Relaxed structures from a DFT study of one Ir atom on free-standing monolayer 1H-MoS2 with one S vacancy in the upper face

They can include metastable forms and reference structures, such as a clean host or a free molecule. Learned potentials proposed many of the starting structures, and made any amorphous part.

A slab (IrMo27S53, net moment 3 μB), relaxed in r2SCAN+rVV10:
81
Lattice="14.2758 8.2421 0 -14.2758 8.2421 0 0 0 17" pbc="T T F"
S -0.014 0.014 6.844
S -1.605 2.79 6.834
S 1.588 2.788 6.843
S -11.088 8.258 6.844
S 11.094 8.269 6.847
S -1.588 13.749 6.847
S 1.593 13.733 6.834
S -4.767 2.769 6.876
S 4.757 2.769 6.886
S -9.504 5.503 6.866
S -6.346 5.518 6.88
S -3.183 5.529 6.874
S -0.006 5.536 6.866
S 3.177 5.517 6.884
S 6.347 5.513 6.894
S 9.52 5.519 6.891
S -7.93 8.269 6.885
S -4.765 8.272 6.889
S -1.595 8.273 6.88
S 1.587 8.264 6.88
S 4.762 8.256 6.889
S 7.931 8.259 6.886
S -6.347 11.015 6.894
S -3.178 11.014 6.886
S -0.005 11.005 6.875
S 3.178 10.997 6.873
S 6.348 11.001 6.88
Mo 1.573 0.931 8.366
Mo -1.599 0.968 8.383
Mo -6.348 3.684 8.436
Mo -3.179 3.692 8.423
Mo -0.014 3.69 8.404
Mo 3.162 3.681 8.432
Mo 6.341 3.683 8.45
Mo -11.108 6.419 8.405
Mo -7.934 6.431 8.434
Mo -4.763 6.436 8.439
Mo -1.593 6.438 8.431
Mo 1.583 6.432 8.433
Mo 4.758 6.428 8.448
Mo 7.935 6.433 8.448
Mo 11.123 6.445 8.426
Mo -9.527 9.173 8.433
Mo -6.35 9.182 8.448
Mo -3.176 9.185 8.444
Mo -0.002 9.179 8.436
Mo 3.173 9.175 8.439
Mo 6.348 9.175 8.444
Mo 9.522 9.181 8.433
Mo -4.756 11.931 8.448
Mo -1.584 11.931 8.432
Mo 1.589 11.919 8.422
Mo 4.76 11.919 8.431
Mo 0.019 14.649 8.383
S -1.576 2.75 9.963
S 1.534 2.733 9.956
S -4.757 2.772 9.987
S 4.742 2.761 9.995
S -9.528 5.513 9.978
S -6.35 5.516 9.993
S -3.174 5.515 9.989
S -0.008 5.51 9.977
S 3.161 5.507 9.995
S 6.346 5.516 10.006
S 9.538 5.529 9.995
S -11.163 8.238 9.957
S -7.946 8.26 9.996
S -4.762 8.265 10.001
S -1.587 8.264 9.994
S 1.583 8.261 9.993
S 4.758 8.262 10
S 7.942 8.267 10
S 11.157 8.279 9.974
S -6.346 11.014 10.006
S -3.165 11.021 10
S 0.003 11.013 9.986
S 3.17 11.012 9.989
S 6.343 11.011 9.995
S -1.547 13.798 9.974
S 1.573 13.778 9.963
Ir 0.06 0.059 10.166

A slab (IrMo27S53, net moment 3 μB), relaxed in r2SCAN+rVV10:
81
Lattice="14.2758 8.2421 0 -14.2758 8.2421 0 0 0 17" pbc="T T F"
Ir -0.002 14.512 6.317
S -1.761 13.679 7.349
S -0.002 0.052 7.364
S 1.757 13.679 7.352
S -1.618 2.735 7.493
S 1.616 2.735 7.493
S -9.468 5.497 7.532
S -0.001 5.492 7.536
S 9.466 5.498 7.532
S -11.069 8.272 7.474
S 11.067 8.273 7.473
S -3.193 10.972 7.542
S -0.001 10.991 7.514
S 3.191 10.972 7.542
S -4.771 2.759 7.555
S 4.769 2.759 7.555
S -6.332 5.499 7.57
S -3.177 5.495 7.557
S 3.175 5.495 7.557
S 6.33 5.499 7.57
S -4.761 8.239 7.573
S -1.593 8.239 7.552
S 1.591 8.239 7.552
S 4.759 8.239 7.573
S -7.917 8.25 7.562
S 7.915 8.25 7.562
S -6.354 10.989 7.565
S 6.352 10.988 7.565
Mo -0.001 3.617 9.049
Mo -11.093 6.448 9.031
Mo 11.091 6.449 9.031
Mo -12.708 9.099 8.984
Mo 12.705 9.1 8.984
Mo 0 14.73 8.966
Mo -3.166 3.649 9.098
Mo 3.164 3.648 9.098
Mo -6.343 3.667 9.125
Mo 6.341 3.667 9.125
Mo -7.923 6.418 9.117
Mo -4.75 6.408 9.129
Mo -1.583 6.401 9.104
Mo 1.581 6.4 9.105
Mo 4.748 6.408 9.129
Mo 7.921 6.418 9.117
Mo -9.526 9.166 9.096
Mo -6.345 9.163 9.128
Mo -3.171 9.162 9.116
Mo -0.001 9.168 9.09
Mo 3.169 9.162 9.116
Mo 6.343 9.163 9.128
Mo 9.524 9.166 9.096
Mo -4.759 11.915 9.101
Mo -1.583 11.925 9.053
Mo 1.582 11.924 9.054
Mo 4.758 11.914 9.102
S -1.53 13.849 10.538
S 1.53 13.848 10.539
S -1.538 2.644 10.593
S 1.535 2.644 10.593
S -0.001 5.441 10.636
S -9.549 5.519 10.64
S 9.547 5.519 10.64
S -11.194 8.238 10.605
S 11.191 8.238 10.605
S -3.149 11.024 10.648
S -0.001 11.031 10.62
S 3.148 11.023 10.649
S -4.742 2.742 10.668
S 4.74 2.742 10.668
S -6.344 5.499 10.683
S -3.151 5.474 10.67
S 3.149 5.473 10.67
S 6.342 5.499 10.683
S -4.751 8.248 10.682
S -1.573 8.244 10.659
S 1.571 8.244 10.659
S 4.749 8.248 10.683
S 7.949 8.25 10.674
S -7.951 8.25 10.673
S -6.336 11.002 10.676
S 6.334 11.002 10.676

A slab (IrMo27S53, net moment 3 μB), relaxed in r2SCAN+rVV10:
81
Lattice="14.2758 8.2421 0 -14.2758 8.2421 0 0 0 17" pbc="T T F"
Ir 11.118 6.42 6.331
S 9.418 5.438 7.393
S 14.267 8.238 7.405
S 11.09 8.384 7.37
S -1.471 13.655 7.37
S 1.6 2.732 7.488
S 4.76 2.748 7.542
S -4.78 2.769 7.538
S -1.599 2.777 7.469
S -9.509 5.493 7.536
S -3.181 5.501 7.547
S 0.002 5.503 7.536
S 6.328 5.5 7.543
S -11.11 8.262 7.487
S 7.914 8.262 7.52
S -6.348 10.973 7.543
S -3.164 10.965 7.52
S 0.008 10.961 7.538
S 3.173 10.98 7.547
S 1.605 13.712 7.469
S -6.35 5.501 7.558
S 3.171 5.489 7.55
S -7.938 8.244 7.55
S -4.766 8.234 7.559
S -1.585 8.232 7.552
S 1.589 8.235 7.558
S 4.748 8.24 7.559
S 6.337 10.996 7.553
Mo -1.56 0.907 8.942
Mo 0.004 14.68 8.942
Mo 1.52 0.877 8.989
Mo 0 3.633 9.048
Mo -11.13 6.427 9.048
Mo 11.186 6.458 9.027
Mo 3.162 3.642 9.09
Mo -6.352 3.669 9.11
Mo -3.168 3.654 9.081
Mo 6.348 3.666 9.096
Mo -7.942 6.416 9.107
Mo -4.761 6.406 9.116
Mo -1.588 6.399 9.103
Mo 1.585 6.398 9.107
Mo 4.753 6.404 9.111
Mo 7.939 6.44 9.07
Mo 0.001 9.15 9.109
Mo -9.541 9.16 9.09
Mo -6.353 9.157 9.111
Mo -3.171 9.154 9.102
Mo 3.168 9.159 9.116
Mo 6.342 9.161 9.102
Mo 9.507 9.164 9.071
Mo -4.729 11.898 9.07
Mo -1.586 11.894 9.071
Mo 1.58 11.915 9.081
Mo 4.747 11.91 9.104
S -1.543 2.657 10.587
S 1.529 2.653 10.599
S 4.75 2.743 10.65
S -0.002 5.449 10.639
S 6.371 5.502 10.649
S 9.597 5.541 10.566
S -11.213 8.24 10.599
S 7.952 8.244 10.643
S 11.197 8.244 10.563
S -6.326 11.009 10.648
S -3.161 11.007 10.643
S -0.003 11.005 10.647
S 9.529 10.98 10.647
S -1.538 13.818 10.563
S 1.529 13.82 10.587
S 4.717 13.759 10.639
S -6.356 5.498 10.669
S -3.165 5.47 10.66
S 3.163 5.467 10.662
S -7.96 8.249 10.661
S -4.76 8.245 10.667
S -1.588 8.233 10.663
S 1.583 8.231 10.669
S 4.76 8.24 10.668
S 3.154 11.009 10.66
S 6.335 10.993 10.663

A slab (IrMo27S53, net moment 1 μB), relaxed in r2SCAN+rVV10:
81
Lattice="14.2758 8.2421 0 -14.2758 8.2421 0 0 0 17" pbc="T T F"
Ir 0.052 1.697 6.138
S 1.612 13.697 7.645
S -0.019 0.079 7.731
S -1.544 2.742 7.671
S 1.533 2.685 7.719
S -9.508 5.494 7.721
S -6.349 5.503 7.74
S -3.182 5.511 7.736
S 0.001 5.497 7.741
S 3.174 5.49 7.745
S 9.512 5.495 7.731
S -1.593 8.244 7.739
S 1.59 8.236 7.74
S 4.764 8.235 7.747
S 7.933 8.242 7.741
S -11.13 8.272 7.724
S -4.77 8.251 7.748
S 11.095 8.252 7.7
S -3.181 10.986 7.731
S -0.001 10.976 7.719
S 3.184 10.972 7.723
S 6.348 10.983 7.737
S 9.507 10.99 7.733
S -1.6 13.718 7.67
S 6.345 5.492 7.75
S -7.948 8.253 7.75
S -9.516 10.986 7.754
S -6.352 10.989 7.75
Mo 0.048 14.642 9.134
Mo -1.584 0.952 9.238
Mo 3.153 14.657 9.248
Mo -6.347 3.667 9.291
Mo -3.175 3.667 9.273
Mo -0.009 3.656 9.296
Mo 3.169 3.654 9.292
Mo 6.342 3.662 9.308
Mo -7.94 6.414 9.294
Mo -4.764 6.416 9.299
Mo -1.589 6.411 9.293
Mo 1.585 6.406 9.298
Mo 4.757 6.406 9.305
Mo 7.937 6.412 9.298
Mo 11.124 6.424 9.256
Mo -12.737 9.113 9.295
Mo -9.545 9.158 9.307
Mo -6.357 9.161 9.308
Mo -3.175 9.165 9.298
Mo 0 9.158 9.288
Mo 3.175 9.156 9.296
Mo 6.35 9.156 9.3
Mo 9.529 9.161 9.286
Mo -4.756 11.91 9.294
Mo -1.581 11.914 9.262
Mo 1.592 11.908 9.258
Mo 4.756 11.904 9.283
S -1.569 2.719 10.841
S 1.545 2.694 10.842
S -4.747 2.753 10.84
S -3.175 5.484 10.846
S -1.586 8.247 10.849
S 11.172 8.243 10.821
S -3.155 11.012 10.844
S 0.004 11.008 10.825
S 3.163 11.004 10.838
S 6.342 10.995 10.848
S 4.73 13.743 10.827
S -4.726 13.751 10.836
S -1.508 13.81 10.77
S 1.545 13.792 10.787
S 4.741 2.748 10.862
S -6.353 5.496 10.852
S -0.004 5.493 10.851
S 3.166 5.478 10.857
S 6.351 5.498 10.861
S -11.176 8.203 10.851
S -7.953 8.239 10.86
S -4.761 8.248 10.858
S 1.584 8.244 10.85
S 4.76 8.243 10.857
S 7.949 8.245 10.852
S -6.341 10.996 10.861

A slab (IrMo27S53, net moment 3 μB), relaxed in r2SCAN+rVV10:
81
Lattice="14.2758 8.2421 0 -14.2758 8.2421 0 0 0 17" pbc="T T F"
S 0.113 0.064 5.811
Ir 14.184 8.19 7.902
S -1.652 2.813 7.979
S 1.61 2.771 7.975
S -0.009 5.52 8.039
S 9.513 5.492 8.032
S -11.071 8.251 7.975
S 11.069 8.293 7.989
S 1.611 13.648 7.978
S -1.56 13.682 7.989
S 4.776 13.717 8.039
S -4.783 2.769 8.07
S 4.768 2.753 8.052
S -6.348 5.498 8.071
S -3.194 5.52 8.066
S 3.179 5.504 8.055
S 6.345 5.497 8.06
S -7.92 8.244 8.055
S -4.763 8.246 8.076
S -1.591 8.243 8.072
S 1.588 8.238 8.071
S 4.76 8.236 8.076
S 7.917 8.252 8.057
S -6.343 10.99 8.06
S -3.171 10.973 8.057
S 0.006 10.958 8.07
S 3.183 10.958 8.066
S 6.343 10.985 8.072
Mo 1.601 0.924 9.44
Mo -1.637 1.019 9.494
Mo -0.02 3.647 9.544
Mo 11.139 6.431 9.534
Mo 0.064 14.558 9.493
Mo 3.148 14.644 9.544
Mo -6.357 3.67 9.631
Mo -3.187 3.69 9.62
Mo 3.163 3.663 9.595
Mo 6.348 3.665 9.614
Mo -7.939 6.416 9.614
Mo -4.77 6.42 9.634
Mo -1.595 6.411 9.62
Mo 1.586 6.401 9.614
Mo 4.76 6.403 9.625
Mo 7.939 6.417 9.606
Mo -0.001 9.144 9.631
Mo 3.175 9.144 9.634
Mo -9.522 9.151 9.595
Mo -6.35 9.164 9.625
Mo -3.176 9.159 9.631
Mo 6.344 9.155 9.631
Mo 9.506 9.164 9.609
Mo -4.749 11.909 9.606
Mo -1.587 11.893 9.609
Mo 1.602 11.879 9.619
Mo 4.754 11.898 9.62
S -1.562 2.728 11.144
S 1.539 2.66 11.087
S -0.002 5.451 11.144
S 9.569 5.525 11.128
S -11.202 8.245 11.087
S 11.18 8.256 11.105
S -1.536 13.797 11.104
S 1.58 13.768 11.144
S 4.719 13.757 11.144
S -4.762 2.748 11.175
S 4.743 2.739 11.154
S -6.365 5.504 11.186
S -3.178 5.504 11.187
S 3.164 5.474 11.172
S 6.36 5.493 11.172
S -7.953 8.245 11.172
S -1.589 8.233 11.187
S 1.584 8.221 11.185
S 4.762 8.229 11.189
S 7.942 8.237 11.177
S -4.769 8.253 11.189
S -6.339 11.004 11.172
S -3.171 11.003 11.177
S -0.001 10.987 11.175
S 3.178 10.981 11.187
S 6.335 10.992 11.187

A slab (IrMo27S53, net moment 3 μB), relaxed in r2SCAN+rVV10:
81
Lattice="14.2758 8.2421 0 -14.2758 8.2421 0 0 0 17" pbc="T T F"
S -0.462 16.05 6.598
S 1.725 3.385 6.694
S -1.638 2.802 6.893
Ir 0.573 1.508 7.043
S 10.883 8.17 6.965
S -3.186 5.537 7.141
S -0.018 5.737 7.062
S 9.469 10.992 7.127
S -1.641 13.588 7.095
S -6.345 5.496 7.208
S 6.334 5.497 7.218
S 3.241 5.644 7.18
S -11.041 8.191 7.221
S -7.906 8.227 7.227
S -4.755 8.247 7.224
S 7.862 8.229 7.189
S -1.597 8.311 7.215
S 1.603 8.329 7.222
S 4.757 8.284 7.247
S -9.474 10.975 7.183
S -6.347 10.968 7.22
S -3.192 10.964 7.221
S 0.008 10.99 7.23
S 3.18 11 7.247
S 6.337 10.984 7.226
S -4.827 13.678 7.16
S 1.607 13.689 7.155
S 4.792 13.706 7.221
Mo 12.574 8.981 8.322
Mo 0.03 3.837 8.445
Mo -0.071 14.65 8.541
Mo -3.155 3.637 8.608
Mo 3.2 3.731 8.636
Mo -3.195 14.631 8.626
Mo -6.328 3.654 8.748
Mo -1.587 6.443 8.712
Mo 1.586 6.472 8.723
Mo 9.507 9.14 8.674
Mo -7.915 6.397 8.784
Mo -4.744 6.399 8.753
Mo 4.777 6.449 8.79
Mo 7.926 6.406 8.753
Mo -12.616 8.943 8.8
Mo -9.5 9.143 8.771
Mo -6.334 9.148 8.787
Mo -3.181 9.164 8.792
Mo 0 9.183 8.792
Mo 3.176 9.189 8.812
Mo 6.349 9.166 8.792
Mo -7.929 11.9 8.766
Mo -4.769 11.896 8.769
Mo -1.6 11.891 8.763
Mo 1.578 11.926 8.781
Mo 4.774 11.9 8.797
Mo 3.195 14.626 8.758
S -1.451 2.586 9.934
S 1.54 2.724 10.056
S 11.222 8.237 10.126
S -4.672 2.726 10.232
S -3.128 5.411 10.243
S -0.001 5.457 10.21
S -1.567 13.842 10.206
S 1.484 13.857 10.243
S 4.709 2.774 10.277
S -6.312 5.473 10.321
S 3.154 5.486 10.276
S 6.359 5.492 10.331
S 9.554 5.52 10.276
S -7.917 8.238 10.336
S -4.749 8.212 10.34
S -1.589 8.227 10.328
S 1.58 8.246 10.343
S 7.98 8.244 10.302
S -6.35 10.989 10.336
S -3.181 11.007 10.343
S -0.01 11.019 10.346
S 6.386 10.995 10.343
S 4.768 13.723 10.341
S -11.019 8.159 10.402
S 4.769 8.261 10.367
S 3.164 11.03 10.362

A slab (IrMo27S53, net moment 3 μB), relaxed in r2SCAN+rVV10:
81
Lattice="14.2758 8.2421 0 -14.2758 8.2421 0 0 0 17" pbc="T T F"
S 13.921 8.037 6.446
S 10.971 8.226 6.789
S -1.667 13.629 6.787
S -1.552 2.768 6.907
S 9.414 5.435 6.902
S -3.168 5.469 6.944
S -1.592 8.234 6.935
S 7.871 8.207 6.925
S -3.234 10.954 6.924
S -0.012 10.989 6.913
S 3.152 11.006 6.944
S 6.335 10.989 6.935
S 9.511 10.979 6.914
S 1.623 13.757 6.907
S 6.276 5.426 7.03
S -9.529 5.52 7.017
S -6.342 5.483 6.96
S 0.016 5.473 7.017
S 3.159 5.501 7.034
S -7.934 8.227 7.035
S -4.772 8.219 6.971
S 4.733 8.242 6.971
S 1.578 8.251 6.959
S -6.439 10.964 7.03
S 1.621 2.793 7.141
S -11.049 8.25 7.144
S 4.666 2.693 7.23
Ir 1.156 0.672 8.012
Mo 12.64 9.025 8.255
Mo -0.141 14.674 8.253
Mo 11.057 6.384 8.365
Mo 9.489 9.132 8.445
Mo -1.624 11.893 8.444
Mo -3.165 3.609 8.477
Mo -4.741 6.373 8.516
Mo -1.604 6.416 8.505
Mo 7.898 6.393 8.508
Mo -3.173 9.147 8.497
Mo -0.017 9.18 8.491
Mo 3.149 9.192 8.515
Mo 6.336 9.163 8.498
Mo -4.791 11.885 8.508
Mo 1.543 11.939 8.477
Mo 4.755 11.888 8.506
Mo 7.942 11.88 8.492
Mo 6.31 3.643 8.649
Mo -0.011 3.661 8.61
Mo -7.88 6.377 8.566
Mo 1.583 6.472 8.565
Mo 4.746 6.452 8.572
Mo -6.316 9.126 8.572
Mo 3.164 14.643 8.612
Mo 3.119 3.861 8.778
Mo -9.374 9.013 8.779
Mo 2.401 1.387 9.738
S 11.161 8.187 9.918
S -1.606 13.813 9.918
S -1.583 2.546 9.977
S 9.536 5.505 10.015
S 7.937 8.238 10.041
S 9.53 10.936 10.03
S -3.174 10.996 10.04
S -0.04 11.027 10.029
S 1.412 13.84 9.977
S -6.292 5.426 10.086
S -3.157 5.432 10.055
S 6.348 5.528 10.132
S -0.063 5.574 10.088
S -4.695 8.203 10.082
S -1.592 8.258 10.054
S 1.553 8.323 10.085
S 4.757 8.317 10.082
S -6.314 10.975 10.132
S 3.126 11.034 10.055
S 6.356 10.977 10.055
S 4.796 13.643 10.089
S 3.18 5.729 10.215
S -7.726 8.132 10.216
S 4.709 2.72 10.257
S 1.502 3.295 10.552
S -10.673 7.895 10.554

A slab (IrMo27S53, net moment 3 μB), relaxed in r2SCAN+rVV10:
81
Lattice="14.2758 8.2421 0 -14.2758 8.2421 0 0 0 17" pbc="T T F"
S 1.553 2.968 6.787
S -0.033 0.151 6.861
S -1.651 2.82 6.895
S -9.219 5.339 6.921
S 9.268 5.402 6.934
S 1.929 13.639 6.902
S -1.889 13.681 6.906
S -6.242 5.472 7.012
S -3.166 5.534 6.992
S 6.229 5.453 6.988
S -0.046 5.589 6.954
S 3.131 5.562 6.96
S -11.108 8.117 6.985
S -7.936 8.206 7.011
S -4.777 8.246 7.019
S 4.743 8.234 6.997
S 7.877 8.199 6.991
S 10.952 8.228 6.95
S -1.613 8.309 6.999
S 1.556 8.3 6.991
S -9.569 10.945 6.973
S -6.433 10.933 7.002
S 6.429 10.909 7.005
S -3.257 10.98 7.008
S 3.249 10.956 7.012
S 9.519 10.987 6.99
S -0.007 11.078 7
Mo 1.577 1.248 8.347
Mo -1.651 0.993 8.421
Mo 6.254 3.623 8.55
Mo -3.168 3.684 8.533
Mo -0.042 3.723 8.464
Mo 3.123 3.715 8.489
Mo 10.766 6.297 8.511
Mo -1.598 6.466 8.545
Mo 1.544 6.455 8.528
Mo -9.561 9.112 8.532
Mo 9.46 9.15 8.538
Mo -0.025 9.229 8.547
Mo -1.671 11.946 8.528
Mo 1.657 11.898 8.538
Mo 3.607 14.379 8.544
Ir -0.958 15.042 8.476
Mo 1.324 15.257 8.478
Mo -6.292 3.635 8.571
Mo -7.812 6.359 8.575
Mo -4.715 6.417 8.577
Mo 4.692 6.41 8.55
Mo 7.799 6.356 8.55
Mo -6.385 9.129 8.576
Mo 3.175 9.148 8.557
Mo 6.343 9.105 8.568
Mo -3.209 9.178 8.571
Mo 4.9 11.828 8.572
Mo -4.884 11.877 8.558
S -1.566 2.711 10.047
S -11.32 8.168 9.976
S 11.066 8.225 10.023
S -4.719 2.726 10.111
S 4.654 2.707 10.077
S 1.512 2.82 10.055
S 9.307 5.43 10.146
S -6.243 5.467 10.143
S -3.132 5.501 10.118
S -0.029 5.518 10.072
S 3.104 5.508 10.089
S 6.228 5.451 10.116
S -7.98 8.219 10.118
S 4.732 8.22 10.125
S 7.908 8.192 10.117
S -4.772 8.25 10.137
S -1.592 8.295 10.113
S 1.548 8.276 10.1
S 6.429 10.906 10.142
S -6.44 10.953 10.125
S -3.23 11.016 10.106
S 3.221 10.962 10.101
S -0.01 11.089 10.079
S 1.866 13.67 10.141
S -1.84 13.773 10.114
S -9.253 5.356 10.213

A slab (IrMo27S53, net moment 3 μB), relaxed in r2SCAN+rVV10:
81
Lattice="14.2758 8.2421 0 -14.2758 8.2421 0 0 0 17" pbc="T T F"
S -0.725 16.061 5.867
Ir 0.506 0.3 7.394
S -1.576 2.744 7.898
S -4.755 2.767 7.921
S -6.351 5.509 7.946
S -3.169 5.498 7.941
S 6.34 5.495 7.92
S 9.528 5.505 7.876
S -4.762 8.248 7.937
S -1.582 8.244 7.938
S 1.592 8.235 7.945
S 4.758 8.242 7.937
S 7.95 8.259 7.908
S 11.167 8.292 7.854
S -6.35 10.991 7.92
S -3.152 11.004 7.909
S 0.015 10.989 7.921
S 3.173 10.997 7.941
S 6.345 10.998 7.938
S -1.515 13.773 7.854
S 1.586 13.755 7.898
S 1.475 2.582 7.995
S 4.73 2.734 7.955
S -9.53 5.507 7.954
S 0 5.484 7.954
S 3.155 5.453 7.951
S -11.302 8.235 7.997
S -7.978 8.253 7.952
Mo -1.442 0.888 9.351
Mo 11.161 6.448 9.386
Mo 0.045 14.799 9.35
Mo -3.165 3.65 9.483
Mo -0.02 3.642 9.513
Mo 3.151 3.626 9.52
Mo -6.34 3.667 9.492
Mo 6.343 3.666 9.481
Mo -7.944 6.421 9.505
Mo -4.756 6.416 9.498
Mo -1.586 6.413 9.5
Mo 1.585 6.4 9.504
Mo 4.758 6.402 9.486
Mo 7.955 6.421 9.453
Mo -9.561 9.164 9.521
Mo -6.355 9.168 9.486
Mo -3.167 9.18 9.482
Mo 0.002 9.166 9.491
Mo 3.175 9.164 9.498
Mo 6.362 9.157 9.482
Mo 9.563 9.17 9.454
Mo -4.742 11.927 9.453
Mo -1.556 11.945 9.454
Mo 1.575 11.925 9.483
Mo 4.757 11.91 9.5
Mo 3.142 14.652 9.514
Mo 1.491 0.864 9.686
S 11.255 8.252 10.944
S -1.505 13.87 10.944
S -1.556 2.628 11.004
S 6.372 5.506 11.025
S 9.58 5.535 10.979
S 4.773 8.239 11.041
S 7.981 8.241 11.016
S -4.757 8.263 11.041
S -1.591 8.259 11.046
S -6.326 11.014 11.025
S -3.151 11.04 11.016
S -0.007 11.017 11.036
S 6.354 10.982 11.046
S 9.533 10.975 11.036
S 1.494 13.83 11.003
S 1.532 2.74 11.133
S 4.761 2.753 11.06
S -6.344 5.5 11.053
S -3.166 5.48 11.051
S -0.009 5.495 11.062
S 3.179 5.479 11.052
S -11.139 8.205 11.133
S 1.587 8.245 11.052
S -7.943 8.261 11.053
S 3.159 11.008 11.051
S 4.751 13.735 11.063

A slab (IrMo27S53, net moment 3 μB), relaxed in r2SCAN+rVV10:
81
Lattice="14.2758 8.2421 0 -14.2758 8.2421 0 0 0 17" pbc="T T F"
Ir 0.004 1.961 6.484
S -1.929 2.753 7.058
S 1.934 2.757 7.06
S -11.013 8.208 7.227
S 11.019 8.207 7.227
S 0.003 16.338 7.155
S -3.222 5.527 7.343
S 0.004 5.514 7.297
S 3.229 5.529 7.344
S -1.589 13.665 7.28
S 1.595 13.665 7.28
S -6.359 5.49 7.394
S 6.365 5.49 7.395
S -7.899 8.231 7.38
S -4.766 8.241 7.399
S -1.593 8.245 7.362
S 1.599 8.245 7.362
S 4.772 8.241 7.399
S 7.905 8.231 7.38
S -9.423 10.991 7.365
S -6.323 10.976 7.399
S -3.175 10.964 7.378
S 0.003 10.961 7.362
S 3.181 10.965 7.378
S 6.328 10.976 7.399
S 9.428 10.991 7.364
S -4.778 13.708 7.36
S 4.784 13.708 7.36
Mo -12.643 9.134 8.647
Mo 12.65 9.132 8.646
Mo 0.004 3.599 8.732
Mo 0.003 14.624 8.768
Mo -3.145 14.655 8.842
Mo 3.15 14.655 8.842
Mo -3.217 3.668 8.867
Mo 3.222 3.669 8.868
Mo -7.94 6.408 8.941
Mo -4.769 6.405 8.945
Mo -1.592 6.391 8.883
Mo 1.599 6.391 8.884
Mo 4.775 6.406 8.945
Mo 7.946 6.408 8.942
Mo -9.516 9.141 8.895
Mo -3.166 9.146 8.944
Mo 0.003 9.139 8.922
Mo 3.172 9.147 8.944
Mo 9.522 9.141 8.895
Mo -4.739 11.896 8.944
Mo -1.578 11.893 8.909
Mo 1.584 11.894 8.909
Mo 4.744 11.897 8.943
Mo -6.341 9.152 8.961
Mo 6.347 9.152 8.961
Mo -7.897 11.901 8.953
Mo 7.903 11.901 8.952
S -1.532 2.651 10.254
S 1.539 2.653 10.255
S 0.003 5.398 10.377
S -11.236 8.251 10.366
S 11.241 8.251 10.365
S -1.535 13.808 10.397
S 1.541 13.808 10.398
S -6.358 5.494 10.508
S -3.15 5.465 10.46
S 3.157 5.466 10.462
S 6.365 5.493 10.509
S -7.965 8.241 10.496
S -4.75 8.231 10.511
S -1.572 8.197 10.473
S 1.578 8.198 10.474
S 4.756 8.231 10.512
S 7.971 8.241 10.496
S -9.528 10.973 10.465
S -6.321 10.988 10.516
S -3.144 10.99 10.495
S 0.003 10.983 10.472
S 3.15 10.991 10.495
S 6.327 10.989 10.516
S 9.534 10.973 10.465
S -4.696 13.76 10.463
S 4.702 13.761 10.463

A slab (IrMo27S53, net moment 3 μB), relaxed in r2SCAN+rVV10:
81
Lattice="14.2758 8.2421 0 -14.2758 8.2421 0 0 0 17" pbc="T T F"
S 13.835 7.999 6.625
S 1.635 3.008 6.97
S -10.863 8.17 6.971
S 10.981 8.241 7.049
S -1.658 13.648 7.049
S -1.604 2.764 7.069
S 9.461 5.473 7.139
S -0.011 5.556 7.146
S -0.013 10.984 7.147
S 9.496 10.998 7.147
S 1.583 13.73 7.069
S 4.797 13.712 7.146
S 4.779 2.77 7.202
S -6.337 5.501 7.177
S -3.179 5.51 7.16
S 3.196 5.534 7.192
S 6.33 5.503 7.196
S -4.756 8.244 7.193
S 7.894 8.244 7.169
S -7.895 8.259 7.193
S -1.596 8.261 7.176
S 1.587 8.262 7.177
S 4.752 8.26 7.193
S -6.354 10.989 7.196
S -3.199 10.972 7.169
S 3.173 10.992 7.16
S 6.348 10.988 7.176
Ir 1.383 0.81 7.257
Mo 12.671 9.077 8.497
Mo -0.088 14.693 8.497
Mo 0.004 3.692 8.646
Mo -11.085 6.416 8.647
Mo 11.088 6.412 8.627
Mo -3.166 3.647 8.676
Mo -6.34 3.666 8.727
Mo 3.206 3.694 8.739
Mo -7.924 6.41 8.731
Mo -4.752 6.406 8.739
Mo -1.591 6.424 8.72
Mo 1.58 6.433 8.731
Mo 7.925 6.42 8.731
Mo -9.483 9.188 8.739
Mo -3.174 9.165 8.744
Mo -0.005 9.177 8.727
Mo 3.163 9.182 8.739
Mo 6.341 9.169 8.744
Mo 9.505 9.16 8.693
Mo -4.763 11.911 8.73
Mo -1.6 11.91 8.693
Mo 1.566 11.935 8.676
Mo 4.758 11.91 8.72
Mo 6.349 3.676 8.76
Mo 4.76 6.439 8.757
Mo -6.329 9.16 8.757
Mo 1.342 0.784 9.529
S -1.531 2.619 10.135
S 1.493 13.865 10.135
S 11.195 8.235 10.167
S -1.555 13.837 10.166
S -4.731 2.741 10.26
S 4.763 2.761 10.311
S -6.342 5.49 10.291
S -3.155 5.457 10.271
S -0.018 5.486 10.256
S 3.168 5.524 10.298
S 6.353 5.519 10.309
S 9.549 5.523 10.254
S -7.918 8.24 10.298
S -4.744 8.234 10.308
S -1.581 8.25 10.289
S 1.574 8.263 10.29
S 4.749 8.275 10.308
S 7.95 8.254 10.285
S -6.329 11.001 10.309
S -3.162 11.016 10.285
S -0.001 11.033 10.26
S 3.139 11.04 10.27
S 6.345 11.006 10.289
S 4.733 13.742 10.257
S 1.536 2.896 10.373
S -11.007 8.139 10.375
